Relaxed structures from a DFT study of a top Si atom (originally bonded to 4 O) on amorphous SiO2 with 1.4 free OH per nm²

They can include metastable forms and reference structures, such as a clean host or a free molecule. Learned potentials proposed many of the starting structures, and made any amorphous part.

A slab (H8O58Si29), relaxed in r2SCAN+rVV10 with the first 34 atoms held:
95
Lattice="12.0481 0 0 -0.1842 12.0409 0 0 0 30" pbc="T T F"
H 6.495 8.504 6
H 1.397 2.37 6.221
H 5.891 4.253 6.189
H 11.44 11.547 6.235
O 0.269 11.591 6.618
O 0.771 2.226 6.933
O 8.161 3.645 7.092
H 10.633 4.226 7.212
Si 6.606 3.958 7.436
Si 6.571 8.685 7.449
Si 0.771 0.764 7.654
O 7.192 10.182 7.744
H 2.94 4.14 7.884
Si 9.444 3.98 8.027
O 5.941 2.668 8.148
O 7.549 7.546 8.092
O 5.076 8.57 8.086
O 2.237 0.405 8.21
O 6.488 5.182 8.481
O 9.145 0.083 8.704
O 11.695 0.874 8.784
O 9.067 5.368 8.81
O 3.884 10.753 8.875
O 9.703 2.679 8.951
Si 7.654 6.183 8.968
Si 7.948 10.878 9.001
Si 3.326 0.06 9.346
Si 10.2 1.178 9.301
Si 4.285 9.267 9.312
O 8.806 9.659 9.647
O 2.968 8.441 9.835
O 6.863 11.426 10.101
O 5.329 9.28 10.562
O 2.308 11.819 10.685
Si 2.979 4.293 9.356
O 3.065 5.886 9.526
Si 5.342 2.505 9.634
O 4.483 1.143 9.652
O 4.337 3.699 10.005
O 1.748 3.639 10.209
O 6.596 2.64 10.645
O 7.391 6.403 10.552
Si 2.863 7.042 10.606
O 10.461 1.074 10.869
O 1.408 6.805 11.283
Si 9.111 9.525 11.276
O 9.171 3.241 11.546
O 4.099 7.122 11.667
O 10.528 10.163 11.725
Si 7.07 11.621 11.682
Si 7.734 2.517 11.76
Si 1.37 3.32 11.767
O 9.016 7.994 11.783
O 8.113 0.937 11.866
Si 10.458 2.293 11.924
O 11.811 3.156 11.876
Si 7.741 7.005 12.012
Si 5.053 8.419 11.955
O 7.956 10.337 12.084
Si 2.03 0.292 12.163
O 2.093 1.931 12.232
O 6.458 7.871 12.525
O 0.316 11.906 12.499
O 5.792 11.918 12.645
O 1.783 4.628 12.679
Si 1.205 6.166 12.764
O 4.316 9.384 13.012
Si 11.336 10.755 13.01
O 8.071 5.893 13.142
O 7.212 2.977 13.191
O 10.219 1.581 13.333
O 2.827 11.635 13.254
O 11.742 6.119 13.353
O 0.22 9.546 13.559
O 1.946 7.296 13.699
Si 3.612 10.435 14.023
O 10.254 11.319 14.142
Si 9.331 0.516 14.226
Si 6.262 0.076 14.279
O 7.694 11.703 14.321
Si 1.202 8.578 14.418
Si 7.534 2.648 14.751
Si 8.259 5.686 14.763
O 2.472 9.557 14.867
O 4.857 11.165 14.866
O 6.254 1.573 14.983
Si 11.401 6.347 14.95
O 9.795 6.16 15.099
O 8.814 1.741 15.235
O 7.842 4.17 15.277
O 0.101 7.78 15.379
H 7.284 7.573 15.464
O 7.232 6.624 15.591
O 0.001 5.178 15.868
H 0.838 5.359 16.298

A slab (Al2Cl2H8O58Si28), relaxed in r2SCAN+rVV10 with the first 34 atoms held:
98
Lattice="12.0481 0 0 -0.1842 12.0409 0 0 0 30" pbc="T T F"
H 6.495 8.504 6
H 1.397 2.37 6.221
H 5.891 4.253 6.189
H 11.44 11.547 6.235
O 0.269 11.591 6.618
O 0.771 2.226 6.933
O 8.161 3.645 7.092
H 10.633 4.226 7.212
Si 6.606 3.958 7.436
Si 6.571 8.685 7.449
Si 0.771 0.764 7.654
O 7.192 10.182 7.744
H 2.94 4.14 7.884
Si 9.444 3.98 8.027
O 5.941 2.668 8.148
O 7.549 7.546 8.092
O 5.076 8.57 8.086
O 2.237 0.405 8.21
O 6.488 5.182 8.481
O 9.145 0.083 8.704
O 11.695 0.874 8.784
O 9.067 5.368 8.81
O 3.884 10.753 8.875
O 9.703 2.679 8.951
Si 7.654 6.183 8.968
Si 7.948 10.878 9.001
Si 3.326 0.06 9.346
Si 10.2 1.178 9.301
Si 4.285 9.267 9.312
O 8.806 9.659 9.647
O 2.968 8.441 9.835
O 6.863 11.426 10.101
O 5.329 9.28 10.562
O 2.308 11.819 10.685
Si 2.931 4.265 9.378
Si 5.34 2.515 9.629
O 3.03 5.857 9.572
O 4.501 1.132 9.661
O 4.296 3.67 10.015
O 1.697 3.581 10.228
O 7.363 6.458 10.53
O 6.648 2.737 10.552
Si 2.86 7.045 10.629
O 10.403 1.017 10.886
Si 9.234 9.544 11.226
O 1.424 6.819 11.329
O 10.761 9.979 11.498
O 9.221 3.213 11.729
O 4.115 7.144 11.674
Si 7.166 11.663 11.671
Si 7.702 2.621 11.753
Si 1.336 3.24 11.798
O 9.028 8.037 11.771
O 8.036 1.052 11.861
O 11.805 2.946 12.026
Si 7.728 7.097 11.956
Si 5.042 8.455 11.957
Si 10.413 2.126 12.066
O 8.214 10.499 12.067
Si 2.086 0.251 12.188
O 2.129 1.886 12.264
O 6.476 7.972 12.521
O 0.393 11.783 12.501
O 1.732 4.565 12.677
O 5.942 11.811 12.727
Si 1.166 6.115 12.777
Si 11.524 10.489 12.845
O 6.997 3.22 13.049
O 7.996 5.976 13.08
O 4.364 9.401 13.056
O 11.686 6.083 13.269
O 2.9 11.631 13.288
O 0.43 9.311 13.391
O 10.159 1.341 13.469
O 2.008 7.114 13.781
O 10.353 10.868 13.917
Si 3.677 10.442 14.087
Si 6.399 0.109 14.33
Si 9.652 0.104 14.409
Si 1.298 8.435 14.466
O 7.847 11.813 14.505
Si 7.274 3.055 14.634
Si 7.844 5.913 14.693
H 6.663 7.791 14.782
O 6.372 1.669 14.911
Al 11.244 6.321 14.922
O 2.546 9.498 14.889
O 4.944 11.217 14.908
O 8.805 2.943 15.137
O 6.957 4.608 15.16
O 9.424 5.764 15.253
O 7.263 7.272 15.326
O 0.174 7.716 15.444
O 11.474 4.668 15.725
Al 9.752 4.108 16.023
H 0.227 4.303 16.107
Cl 10.277 0.466 16.318
Cl 9.502 3.982 18.095

A slab (Al2Cl2H8O58Si28), relaxed in r2SCAN+rVV10 with the first 34 atoms held:
98
Lattice="12.0481 0 0 -0.1842 12.0409 0 0 0 30" pbc="T T F"
H 6.495 8.504 6
H 1.397 2.37 6.221
H 5.891 4.253 6.189
H 11.44 11.547 6.235
O 0.269 11.591 6.618
O 0.771 2.226 6.933
O 8.161 3.645 7.092
H 10.633 4.226 7.212
Si 6.606 3.958 7.436
Si 6.571 8.685 7.449
Si 0.771 0.764 7.654
O 7.192 10.182 7.744
H 2.94 4.14 7.884
Si 9.444 3.98 8.027
O 5.941 2.668 8.148
O 7.549 7.546 8.092
O 5.076 8.57 8.086
O 2.237 0.405 8.21
O 6.488 5.182 8.481
O 9.145 0.083 8.704
O 11.695 0.874 8.784
O 9.067 5.368 8.81
O 3.884 10.753 8.875
O 9.703 2.679 8.951
Si 7.654 6.183 8.968
Si 7.948 10.878 9.001
Si 3.326 0.06 9.346
Si 10.2 1.178 9.301
Si 4.285 9.267 9.312
O 8.806 9.659 9.647
O 2.968 8.441 9.835
O 6.863 11.426 10.101
O 5.329 9.28 10.562
O 2.308 11.819 10.685
Si 3.027 4.287 9.374
O 4.468 1.141 9.637
Si 5.361 2.465 9.623
O 3.051 5.879 9.564
O 4.408 3.698 10.022
O 1.803 3.629 10.225
O 6.691 2.355 10.539
O 7.305 6.425 10.528
Si 2.851 7.05 10.633
O 10.392 1.082 10.884
Si 9.127 9.44 11.267
O 1.42 6.889 11.358
O 9.095 3.198 11.611
O 4.103 7.101 11.672
O 10.575 10.002 11.698
Si 7.064 11.527 11.696
Si 7.687 2.443 11.775
O 11.763 3.223 11.767
Si 1.332 3.362 11.767
O 8.951 7.912 11.794
Si 10.455 2.315 11.947
Si 5.002 8.435 11.938
Si 7.608 7.005 12.005
O 7.994 10.286 12.073
Si 1.991 0.294 12.154
O 8.137 0.849 12.166
O 1.972 1.934 12.242
O 6.409 7.957 12.538
O 0.319 11.777 12.49
O 5.748 11.774 12.59
O 1.712 4.671 12.695
Si 1.065 6.21 12.797
O 4.17 9.406 12.887
O 6.868 2.985 13.017
Si 11.264 10.696 13.017
O 7.706 5.82 13.098
O 11.555 6.014 13.114
O 2.863 11.744 13.235
O 10.317 1.643 13.379
O 0.033 9.53 13.807
Si 9.128 0.574 13.95
O 1.617 7.304 13.893
Si 3.583 10.471 13.94
O 10.044 11.342 13.915
Si 6 11.955 14.242
O 7.589 11.619 14.386
Si 7.061 2.567 14.585
Si 7.883 5.261 14.623
Al 10.752 5.748 14.582
Si 1.193 8.72 14.633
O 9.395 4.748 14.69
O 5.918 1.427 14.821
O 2.495 9.671 14.81
O 4.839 11.001 14.849
O 8.483 1.849 14.859
O 6.939 4.057 15.233
O 10.262 7.26 15.479
O 7.64 6.576 15.587
H 9.299 7.298 15.666
O 0.671 8.402 16.112
Cl 0.149 5.282 16.257
H 7.146 6.446 16.4
Al 11.51 7.428 16.76
Cl 10.773 7.608 18.693

A slab (Al2Cl2H8O58Si28), relaxed in r2SCAN+rVV10 with the first 34 atoms held:
98
Lattice="12.0481 0 0 -0.1842 12.0409 0 0 0 30" pbc="T T F"
H 6.495 8.504 6
H 1.397 2.37 6.221
H 5.891 4.253 6.189
H 11.44 11.547 6.235
O 0.269 11.591 6.618
O 0.771 2.226 6.933
O 8.161 3.645 7.092
H 10.633 4.226 7.212
Si 6.606 3.958 7.436
Si 6.571 8.685 7.449
Si 0.771 0.764 7.654
O 7.192 10.182 7.744
H 2.94 4.14 7.884
Si 9.444 3.98 8.027
O 5.941 2.668 8.148
O 7.549 7.546 8.092
O 5.076 8.57 8.086
O 2.237 0.405 8.21
O 6.488 5.182 8.481
O 9.145 0.083 8.704
O 11.695 0.874 8.784
O 9.067 5.368 8.81
O 3.884 10.753 8.875
O 9.703 2.679 8.951
Si 7.654 6.183 8.968
Si 7.948 10.878 9.001
Si 3.326 0.06 9.346
Si 10.2 1.178 9.301
Si 4.285 9.267 9.312
O 8.806 9.659 9.647
O 2.968 8.441 9.835
O 6.863 11.426 10.101
O 5.329 9.28 10.562
O 2.308 11.819 10.685
Si 2.927 4.28 9.392
Si 5.336 2.515 9.619
O 2.982 5.869 9.619
O 4.492 1.139 9.664
O 4.3 3.678 10.017
O 1.69 3.613 10.258
O 6.701 2.702 10.462
O 7.38 6.463 10.533
Si 2.857 7.064 10.68
O 10.369 1.025 10.89
Si 9.249 9.526 11.228
O 10.801 9.938 11.434
O 1.468 6.843 11.481
Si 7.658 2.62 11.735
O 4.132 7.146 11.695
Si 7.176 11.64 11.677
O 9.185 3.206 11.822
Si 1.312 3.263 11.817
O 9.029 8.024 11.802
O 7.986 1.057 11.931
O 11.771 2.96 12.027
Si 7.708 7.087 11.986
Si 5.062 8.462 11.953
Si 10.393 2.105 12.088
O 8.273 10.524 12.075
Si 2.086 0.276 12.175
O 2.101 1.907 12.266
O 6.499 8.029 12.503
O 0.395 11.784 12.462
Si 11.709 10.357 12.715
O 5.906 11.733 12.685
O 1.69 4.558 12.756
O 6.793 3.239 12.919
Si 1.15 6.12 12.908
O 0.841 9.267 13.009
O 4.328 9.442 12.971
O 7.865 5.936 13.095
O 11.638 6.046 13.321
O 2.925 11.703 13.272
O 10.174 1.265 13.472
O 1.887 7.075 14.031
O 10.734 10.395 14.01
Si 3.722 10.494 14.018
Si 6.245 0.126 14.275
Si 1.461 8.618 14.386
Si 6.933 2.967 14.502
Al 10.799 5.094 14.468
O 7.68 11.986 14.587
Si 9.122 1.015 14.686
O 5.932 1.678 14.734
Si 7.769 5.734 14.73
O 8.418 2.453 14.928
H 0.321 3.396 14.873
O 2.684 9.585 14.885
O 4.921 11.187 14.915
O 11.497 3.706 15.114
O 6.811 4.447 15.13
O 9.312 5.524 15.141
Al 10.879 9.473 15.421
O 7.061 6.978 15.467
O 0.308 8.647 15.525
H 7.605 7.729 15.72
Cl 10.226 0.477 16.313
Cl 9.343 9.012 16.735

A slab (Al2Cl2H8O58Si28), relaxed in r2SCAN+rVV10 with the first 34 atoms held:
98
Lattice="12.0481 0 0 -0.1842 12.0409 0 0 0 30" pbc="T T F"
H 6.495 8.504 6
H 1.397 2.37 6.221
H 5.891 4.253 6.189
H 11.44 11.547 6.235
O 0.269 11.591 6.618
O 0.771 2.226 6.933
O 8.161 3.645 7.092
H 10.633 4.226 7.212
Si 6.606 3.958 7.436
Si 6.571 8.685 7.449
Si 0.771 0.764 7.654
O 7.192 10.182 7.744
H 2.94 4.14 7.884
Si 9.444 3.98 8.027
O 5.941 2.668 8.148
O 7.549 7.546 8.092
O 5.076 8.57 8.086
O 2.237 0.405 8.21
O 6.488 5.182 8.481
O 9.145 0.083 8.704
O 11.695 0.874 8.784
O 9.067 5.368 8.81
O 3.884 10.753 8.875
O 9.703 2.679 8.951
Si 7.654 6.183 8.968
Si 7.948 10.878 9.001
Si 3.326 0.06 9.346
Si 10.2 1.178 9.301
Si 4.285 9.267 9.312
O 8.806 9.659 9.647
O 2.968 8.441 9.835
O 6.863 11.426 10.101
O 5.329 9.28 10.562
O 2.308 11.819 10.685
Si 2.923 4.274 9.394
Si 5.334 2.516 9.617
O 2.971 5.865 9.622
O 4.493 1.139 9.663
O 4.304 3.683 10.016
O 1.693 3.592 10.25
O 6.704 2.697 10.456
O 7.365 6.471 10.527
Si 2.843 7.063 10.677
O 10.358 1.022 10.891
Si 9.244 9.534 11.233
O 1.454 6.858 11.479
O 10.791 9.943 11.465
Si 7.656 2.624 11.732
O 4.122 7.147 11.693
Si 7.169 11.645 11.678
O 9.182 3.207 11.819
Si 1.316 3.26 11.821
O 9.017 8.03 11.797
O 7.977 1.061 11.943
Si 5.056 8.457 11.948
O 11.77 2.965 12.001
Si 7.711 7.082 11.977
Si 10.399 2.112 12.081
O 8.258 10.523 12.079
Si 2.083 0.276 12.175
O 2.104 1.903 12.262
O 6.481 7.992 12.529
O 0.395 11.782 12.469
O 1.715 4.569 12.719
Si 11.711 10.358 12.743
O 5.899 11.736 12.687
O 6.781 3.255 12.905
Si 1.16 6.11 12.905
O 0.846 9.265 13.014
O 4.355 9.434 12.991
O 7.89 5.915 13.066
O 11.652 6.035 13.333
O 2.928 11.693 13.263
O 10.173 1.271 13.466
O 1.912 7.068 14.017
Si 3.722 10.495 14.019
O 10.759 10.395 14.055
Si 6.238 0.137 14.275
Si 1.471 8.603 14.382
Si 6.923 2.986 14.488
Al 10.808 5.095 14.482
O 7.674 11.996 14.591
Si 9.108 1.029 14.668
O 5.93 1.692 14.729
Si 7.789 5.744 14.702
O 8.413 2.475 14.898
H 6.546 7.586 14.907
O 2.693 9.575 14.884
O 4.919 11.194 14.918
O 11.639 3.734 15.017
O 6.816 4.467 15.122
O 9.311 5.506 15.155
O 7.194 7.073 15.394
O 0.326 8.606 15.523
Al 10.899 9.445 15.457
H 11.309 3.15 15.701
Cl 10.216 0.59 16.322
Cl 9.423 9.11 16.844

A slab (Al2Cl2H8O58Si28), relaxed in r2SCAN+rVV10 with the first 34 atoms held:
98
Lattice="12.0481 0 0 -0.1842 12.0409 0 0 0 30" pbc="T T F"
H 6.495 8.504 6
H 1.397 2.37 6.221
H 5.891 4.253 6.189
H 11.44 11.547 6.235
O 0.269 11.591 6.618
O 0.771 2.226 6.933
O 8.161 3.645 7.092
H 10.633 4.226 7.212
Si 6.606 3.958 7.436
Si 6.571 8.685 7.449
Si 0.771 0.764 7.654
O 7.192 10.182 7.744
H 2.94 4.14 7.884
Si 9.444 3.98 8.027
O 5.941 2.668 8.148
O 7.549 7.546 8.092
O 5.076 8.57 8.086
O 2.237 0.405 8.21
O 6.488 5.182 8.481
O 9.145 0.083 8.704
O 11.695 0.874 8.784
O 9.067 5.368 8.81
O 3.884 10.753 8.875
O 9.703 2.679 8.951
Si 7.654 6.183 8.968
Si 7.948 10.878 9.001
Si 3.326 0.06 9.346
Si 10.2 1.178 9.301
Si 4.285 9.267 9.312
O 8.806 9.659 9.647
O 2.968 8.441 9.835
O 6.863 11.426 10.101
O 5.329 9.28 10.562
O 2.308 11.819 10.685
Si 3.029 4.285 9.375
O 4.465 1.141 9.639
Si 5.36 2.464 9.622
O 3.057 5.876 9.565
O 4.411 3.698 10.023
O 1.81 3.61 10.219
O 6.694 2.342 10.527
O 7.298 6.428 10.523
Si 2.844 7.048 10.631
O 10.396 1.089 10.886
O 1.405 6.881 11.336
Si 9.125 9.429 11.264
O 9.077 3.208 11.613
O 11.735 3.26 11.728
O 4.094 7.108 11.675
O 10.593 9.954 11.721
Si 7.072 11.537 11.698
Si 7.669 2.456 11.777
Si 1.305 3.37 11.756
O 8.946 7.909 11.787
Si 10.444 2.34 11.94
Si 5.007 8.431 11.937
Si 7.608 6.993 12.004
O 8.016 10.303 12.073
Si 2.008 0.288 12.158
O 8.14 0.864 12.168
O 1.894 1.916 12.238
O 6.414 7.956 12.534
O 0.398 11.634 12.552
O 5.761 11.783 12.602
O 1.694 4.677 12.671
Si 1.056 6.216 12.791
O 4.187 9.413 12.896
O 6.822 2.994 12.999
Si 11.223 10.694 13.031
O 7.707 5.803 13.077
O 11.567 6.137 13.181
O 2.932 11.799 13.214
O 10.337 1.649 13.367
O 1.73 7.359 13.801
Si 9.115 0.621 13.938
Si 3.623 10.514 13.917
O 10.015 11.364 13.884
O 11.866 9.509 14.069
Si 6.013 11.99 14.256
O 7.6 11.656 14.398
Si 7.049 2.617 14.574
Si 7.918 5.313 14.626
O 9.432 4.867 14.741
Al 10.872 5.793 14.737
Si 1.3 8.661 14.653
O 5.923 1.459 14.831
O 8.481 1.907 14.814
O 2.467 9.754 14.756
O 4.856 11.024 14.858
O 6.96 4.103 15.213
O 10.17 7.422 15.311
O 7.602 6.649 15.54
H 9.216 7.348 15.543
Al 11.054 8.889 15.731
Cl 0.295 5.013 16.035
O 0.617 8.354 16.055
H 7.077 6.542 16.336
Cl 9.982 10.208 16.921

A slab (Al2Cl2H8O58Si28), relaxed in r2SCAN+rVV10 with the first 34 atoms held:
98
Lattice="12.0481 0 0 -0.1842 12.0409 0 0 0 30" pbc="T T F"
H 6.495 8.504 6
H 1.397 2.37 6.221
H 5.891 4.253 6.189
H 11.44 11.547 6.235
O 0.269 11.591 6.618
O 0.771 2.226 6.933
O 8.161 3.645 7.092
H 10.633 4.226 7.212
Si 6.606 3.958 7.436
Si 6.571 8.685 7.449
Si 0.771 0.764 7.654
O 7.192 10.182 7.744
H 2.94 4.14 7.884
Si 9.444 3.98 8.027
O 5.941 2.668 8.148
O 7.549 7.546 8.092
O 5.076 8.57 8.086
O 2.237 0.405 8.21
O 6.488 5.182 8.481
O 9.145 0.083 8.704
O 11.695 0.874 8.784
O 9.067 5.368 8.81
O 3.884 10.753 8.875
O 9.703 2.679 8.951
Si 7.654 6.183 8.968
Si 7.948 10.878 9.001
Si 3.326 0.06 9.346
Si 10.2 1.178 9.301
Si 4.285 9.267 9.312
O 8.806 9.659 9.647
O 2.968 8.441 9.835
O 6.863 11.426 10.101
O 5.329 9.28 10.562
O 2.308 11.819 10.685
Si 2.925 4.273 9.39
Si 5.329 2.507 9.611
O 3.024 5.866 9.579
O 4.496 1.13 9.657
O 4.292 3.664 10.023
O 1.68 3.631 10.26
O 6.705 2.682 10.429
O 7.399 6.443 10.554
Si 2.887 7.049 10.649
O 10.345 1.037 10.899
Si 9.246 9.54 11.23
O 1.506 6.84 11.432
O 10.794 9.957 11.408
Si 7.639 2.625 11.712
O 4.165 7.122 11.666
Si 7.159 11.642 11.678
O 9.152 3.225 11.769
Si 1.288 3.269 11.82
O 9.023 8.035 11.809
Si 5.059 8.453 11.943
O 7.951 1.064 11.955
O 11.74 2.983 12.016
Si 7.732 7.075 12.004
Si 10.358 2.136 12.088
O 8.251 10.52 12.077
Si 2.062 0.28 12.167
O 2.083 1.913 12.251
O 0.364 11.812 12.442
O 6.485 7.983 12.541
O 1.638 4.573 12.747
Si 11.685 10.381 12.709
O 5.862 11.71 12.652
H 10.999 5.494 12.799
O 6.749 3.283 12.857
Si 1.122 6.136 12.851
O 0.825 9.294 12.982
O 4.335 9.402 12.995
O 11.573 6.199 13.107
O 7.923 5.962 13.174
O 2.896 11.678 13.252
O 10.101 1.369 13.507
O 1.8 7.077 14.002
O 10.697 10.406 13.978
Si 3.674 10.469 14.011
Si 6.169 0.135 14.236
Si 6.793 2.987 14.44
Si 1.386 8.622 14.377
O 7.781 0 14.568
O 5.803 1.692 14.633
Si 9.02 1.089 14.699
H 6.434 7.81 14.686
Si 7.55 5.75 14.757
O 8.271 2.518 14.925
O 2.646 9.552 14.871
O 4.877 11.173 14.895
O 6.559 4.478 15.039
O 6.821 7.184 15.313
Al 10.7 9.273 15.258
O 0.226 8.653 15.485
O 8.77 5.851 15.768
O 9.317 8.716 15.977
Cl 10.079 0.549 16.336
Al 8.392 7.408 16.517
Cl 7.701 7.425 18.485

A slab (Al2Cl2H8O58Si28), relaxed in r2SCAN+rVV10 with the first 34 atoms held:
98
Lattice="12.0481 0 0 -0.1842 12.0409 0 0 0 30" pbc="T T F"
H 6.495 8.504 6
H 1.397 2.37 6.221
H 5.891 4.253 6.189
H 11.44 11.547 6.235
O 0.269 11.591 6.618
O 0.771 2.226 6.933
O 8.161 3.645 7.092
H 10.633 4.226 7.212
Si 6.606 3.958 7.436
Si 6.571 8.685 7.449
Si 0.771 0.764 7.654
O 7.192 10.182 7.744
H 2.94 4.14 7.884
Si 9.444 3.98 8.027
O 5.941 2.668 8.148
O 7.549 7.546 8.092
O 5.076 8.57 8.086
O 2.237 0.405 8.21
O 6.488 5.182 8.481
O 9.145 0.083 8.704
O 11.695 0.874 8.784
O 9.067 5.368 8.81
O 3.884 10.753 8.875
O 9.703 2.679 8.951
Si 7.654 6.183 8.968
Si 7.948 10.878 9.001
Si 3.326 0.06 9.346
Si 10.2 1.178 9.301
Si 4.285 9.267 9.312
O 8.806 9.659 9.647
O 2.968 8.441 9.835
O 6.863 11.426 10.101
O 5.329 9.28 10.562
O 2.308 11.819 10.685
Si 2.89 4.298 9.404
Si 5.323 2.537 9.629
O 4.487 1.151 9.663
O 2.914 5.884 9.665
O 4.275 3.699 9.997
O 1.666 3.646 10.295
O 7.391 6.468 10.538
O 6.624 2.769 10.567
Si 2.852 7.089 10.722
O 10.439 1.05 10.888
Si 9.282 9.47 11.17
O 10.848 9.916 11.225
O 1.494 6.976 11.591
Si 7.7 2.602 11.744
O 9.211 3.224 11.74
O 4.159 7.145 11.7
Si 7.224 11.638 11.665
O 8.063 1.039 11.791
O 9.049 8.004 11.803
Si 1.313 3.348 11.879
Si 7.71 7.068 12.007
Si 5.073 8.472 11.959
Si 10.413 2.141 12.086
O 11.779 3.018 12.095
O 8.382 10.536 12.058
Si 2.105 0.341 12.163
O 2.114 1.968 12.273
O 0.381 11.855 12.393
O 6.524 8.057 12.5
Si 11.727 10.409 12.484
O 5.981 11.722 12.691
O 1.689 4.682 12.772
O 0.791 9.364 12.946
Si 1.077 6.228 12.982
O 4.311 9.454 12.953
O 7.017 3.067 13.093
O 7.828 5.909 13.115
O 11.545 6.027 13.25
H 9.609 10.647 13.297
O 2.932 11.741 13.253
O 10.15 1.324 13.466
O 10.503 10.416 13.652
Si 3.717 10.516 14.003
O 1.541 7.26 14.21
Si 6.334 0.053 14.304
Si 1.264 8.88 14.454
O 7.776 11.88 14.518
Al 10.851 5.191 14.56
Si 7.139 2.805 14.685
Si 9.294 0.832 14.792
Si 7.767 5.662 14.758
O 6.063 1.57 14.866
O 2.642 9.659 14.863
O 4.954 11.145 14.889
O 9.317 5.488 15.148
O 6.945 4.312 15.226
O 8.566 2.229 15.251
O 0.114 9.425 15.448
O 7.006 6.871 15.493
Al 10.661 10.339 15.5
Cl -0.042 3.782 15.554
H 7.505 7.675 15.679
O 10.118 12.012 15.699
Cl 9.205 9.076 16.39

A slab (Al2Cl2H8O58Si28), relaxed in r2SCAN+rVV10 with the first 34 atoms held:
98
Lattice="12.0481 0 0 -0.1842 12.0409 0 0 0 30" pbc="T T F"
H 6.495 8.504 6
H 1.397 2.37 6.221
H 5.891 4.253 6.189
H 11.44 11.547 6.235
O 0.269 11.591 6.618
O 0.771 2.226 6.933
O 8.161 3.645 7.092
H 10.633 4.226 7.212
Si 6.606 3.958 7.436
Si 6.571 8.685 7.449
Si 0.771 0.764 7.654
O 7.192 10.182 7.744
H 2.94 4.14 7.884
Si 9.444 3.98 8.027
O 5.941 2.668 8.148
O 7.549 7.546 8.092
O 5.076 8.57 8.086
O 2.237 0.405 8.21
O 6.488 5.182 8.481
O 9.145 0.083 8.704
O 11.695 0.874 8.784
O 9.067 5.368 8.81
O 3.884 10.753 8.875
O 9.703 2.679 8.951
Si 7.654 6.183 8.968
Si 7.948 10.878 9.001
Si 3.326 0.06 9.346
Si 10.2 1.178 9.301
Si 4.285 9.267 9.312
O 8.806 9.659 9.647
O 2.968 8.441 9.835
O 6.863 11.426 10.101
O 5.329 9.28 10.562
O 2.308 11.819 10.685
Si 2.903 4.267 9.385
Si 5.326 2.517 9.62
O 2.99 5.858 9.58
O 4.495 1.133 9.658
O 4.271 3.662 10.017
O 1.651 3.605 10.239
O 6.662 2.71 10.507
O 7.362 6.436 10.54
Si 2.838 7.048 10.642
O 10.308 0.975 10.889
Si 9.133 9.528 11.266
O 1.413 6.829 11.365
O 10.645 9.981 11.644
O 4.1 7.13 11.671
Si 7.059 11.643 11.691
Si 7.627 2.606 11.774
O 9.165 3.148 11.831
Si 1.256 3.253 11.8
O 8.971 8.014 11.797
O 7.92 1.033 11.973
O 11.75 2.837 12.036
Si 7.665 7.054 12.003
Si 5.013 8.451 11.955
Si 2.083 0.325 12.136
Si 10.346 2.039 12.105
O 8.112 10.482 12.103
O 0.363 11.848 12.209
O 2.13 1.943 12.254
O 6.44 7.986 12.515
O 5.727 11.796 12.619
O 1.547 4.573 12.707
Si 11.799 10.433 12.653
Si 1.071 6.143 12.81
O 6.832 3.256 12.989
O 0.792 9.263 12.955
O 4.24 9.412 12.983
O 7.91 5.952 13.139
O 11.579 6.275 13.249
O 2.762 11.651 13.293
O 10.122 1.141 13.489
O 1.967 7.045 13.86
Si 3.564 10.436 14.03
H 10.977 11.921 13.976
Si 6.067 0.159 14.231
O 11.239 10.972 14.155
Si 1.341 8.48 14.319
O 7.475 11.902 14.491
Si 7.012 2.95 14.567
Al 10.797 7.006 14.62
Si 8.993 0.814 14.712
O 5.891 1.722 14.745
Si 7.913 5.818 14.789
O 2.491 9.519 14.881
O 4.75 11.208 14.882
O 8.422 2.284 15.021
Cl 9.229 8.974 15.013
O 7.131 4.424 15.217
O 9.484 6.014 15.175
O 0.008 8.137 15.183
O 6.939 6.9 15.496
H 7.259 7.796 15.613
O 9.83 0.065 15.835
Al 10.492 10.61 15.8
Cl 11.653 10.292 17.487
